Relaxed structures from a DFT study of Mn on Hf's site in HfO2 (P21/c)

They can include metastable forms and reference structures, such as a clean host or a free molecule. Learned potentials proposed many of the starting structures, and made any amorphous part.

A periodic cell (Hf47MnO96, charge -1, net moment 4 μB), relaxed in HSE06:
144
Lattice="-4.2489 10.3633 -5.2169 4.2489 10.3633 5.2169 11.0918 -5.1816 -5.2374" pbc="T T T"
Mn 7.844 5.303 -8.73
O 6.24 6.436 -8.012
O 6.589 3.759 -7.67
O 6.652 9.002 -7.741
O 8.486 0.878 -7.052
O 8.496 6.027 -7.067
O 3.376 6.066 -7.047
O 8.478 11.234 -7.037
Hf 5.102 4.956 -6.774
Hf 5.087 10.138 -6.768
Hf 7.307 7.533 -6.364
Hf 7.3 2.355 -6.312
Hf 2.192 7.553 -6.31
O 9.025 8.628 -6.058
O 8.984 -1.679 -6.026
O 3.903 3.471 -6.023
O 9.018 3.463 -6.027
O -1.199 8.644 -6.019
O 3.902 8.648 -6.025
O 10.735 -3.789 -5.498
O 10.849 1.27 -5.355
O 5.741 6.444 -5.372
O 10.853 6.438 -5.357
O 10.857 11.639 -5.35
O 5.737 1.25 -5.344
O 0.618 6.442 -5.333
O 0.627 11.617 -5.34
O 5.744 11.624 -5.35
O 6.214 3.926 -5.096
O 1.105 9.107 -5.107
O 6.223 9.104 -5.131
O 8.056 6.877 -4.467
O 8.053 1.71 -4.416
O 2.938 6.893 -4.427
O -2.208 12.104 -4.431
O 2.938 12.081 -4.426
O 8.061 12.085 -4.43
Hf 9.81 -2.431 -4.172
Hf 4.656 7.99 -4.152
Hf 9.759 7.98 -4.16
Hf 4.652 2.807 -4.141
Hf 9.766 2.803 -4.147
Hf -0.473 7.993 -4.137
Hf -0.525 13.142 -4.147
Hf 4.651 13.175 -4.145
Hf 9.799 13.208 -4.133
Hf 6.888 0.198 -3.7
Hf 11.983 0.218 -3.719
Hf 1.755 5.392 -3.694
Hf 6.873 5.396 -3.714
Hf 11.993 5.398 -3.709
Hf 1.757 10.586 -3.706
Hf 6.879 10.587 -3.723
Hf 11.983 10.578 -3.714
Hf 6.872 15.767 -3.705
O 8.595 -0.891 -3.419
O 3.472 4.304 -3.413
O 8.585 4.304 -3.42
O -1.657 9.498 -3.4
O 3.472 9.487 -3.42
O 8.578 9.473 -3.431
O 3.465 14.674 -3.415
O 8.563 14.663 -3.419
O 5.312 1.332 -2.732
O 10.423 1.327 -2.74
O 0.193 6.52 -2.727
O 5.309 6.516 -2.744
O 10.406 6.511 -2.748
O 0.195 11.691 -2.726
O 5.309 11.698 -2.745
O 10.414 11.657 -2.748
O 5.299 16.879 -2.729
O 5.785 -1.339 -2.503
O 0.664 3.844 -2.501
O 5.784 3.848 -2.5
O 10.898 3.843 -2.511
O 0.664 9.028 -2.503
O 5.783 9.028 -2.511
O 10.893 9.018 -2.516
O 0.667 14.215 -2.488
O 5.774 14.214 -2.506
O 2.516 0.874 -1.834
O 7.618 0.867 -1.812
O 2.504 6.058 -1.813
O 7.618 6.06 -1.829
O 12.707 6.051 -1.83
O 2.505 11.24 -1.819
O 7.617 11.235 -1.83
O 2.489 16.433 -1.808
Hf 4.218 -0.214 -1.533
Hf -0.895 4.957 -1.519
Hf 4.219 4.958 -1.523
Hf 9.335 4.967 -1.541
Hf -0.881 10.135 -1.521
Hf 4.22 10.148 -1.538
Hf 9.333 10.144 -1.545
Hf -0.893 15.335 -1.524
Hf 4.204 15.337 -1.531
Hf 1.321 2.341 -1.061
Hf 6.434 2.378 -1.092
Hf 11.573 2.381 -1.09
Hf 1.327 7.554 -1.089
Hf 6.435 7.553 -1.097
Hf 11.556 7.561 -1.098
Hf 1.323 12.741 -1.095
Hf 6.445 12.742 -1.105
Hf 1.316 17.952 -1.07
O 3.04 3.476 -0.81
O 8.153 3.468 -0.812
O 13.285 3.476 -0.809
O 8.145 8.645 -0.813
O 3.038 8.653 -0.804
O 3.038 13.831 -0.807
O 4.867 6.44 -0.122
O 9.98 6.439 -0.128
O 4.879 11.623 -0.143
O 5.351 3.923 0.107
O 10.465 3.929 0.099
O 0.237 3.957 0.11
O 0.244 9.107 0.114
O 5.348 9.105 0.107
O 10.454 9.105 0.1
O 0.229 14.293 0.114
O 5.351 14.291 0.104
O 0.245 19.561 0.177
O 2.066 6.907 0.8
O 7.178 6.89 0.787
O 12.292 6.9 0.785
O 2.069 12.084 0.794
O 7.189 12.075 0.777
O 2.069 17.268 0.805
Hf 3.779 8.002 1.093
Hf 8.893 7.984 1.072
Hf 3.792 13.169 1.082
Hf 5.988 5.392 1.52
Hf 6.011 10.582 1.507
O 2.616 4.334 1.805
O 2.611 9.496 1.813
O 7.724 9.48 1.801
O 2.606 14.665 1.807
O 4.457 11.682 2.446
O 4.432 6.527 2.494
O 4.922 9.038 2.733
Hf 3.371 10.185 3.731
